Relaxed crystal structures

RbSbF6 (Fm-3m), relaxed in HSE06:
{"group": "Fm-3m", "cell": {"a": 9.439}, "sites": [["Rb", "4b", 0.5, 0.5, 0.5], ["Sb", "4a", 0, 0, 0], ["F", "24e", 0.2001, 0, 0]]}

RbTaF6 (P63/mmc), relaxed in r2SCAN:
{"group": "P6_3/mmc", "cell": {"a": 6.553, "c": 11.249}, "sites": [["Ta", "2a", 0, 0, 0], ["Rb", "2c", "1/3", "2/3", 0.25], ["F", "12k", 0.1372, 0.2744, 0.0978]]}

RbTaF6 (Cmcm), relaxed in r2SCAN:
{"group": "Cmcm", "cell": {"a": 7.296, "b": 13.867, "c": 9.408}, "sites": [["Ta", "4c", 0, 0.137, 0.25], ["Rb", "4c", 0, 0.8503, 0.25], ["F", "8g", 0.1787, 0.037, 0.25], ["F", "8g", 0.1887, 0.2325, 0.25], ["F", "8f", 0, 0.1395, 0.0471]]}
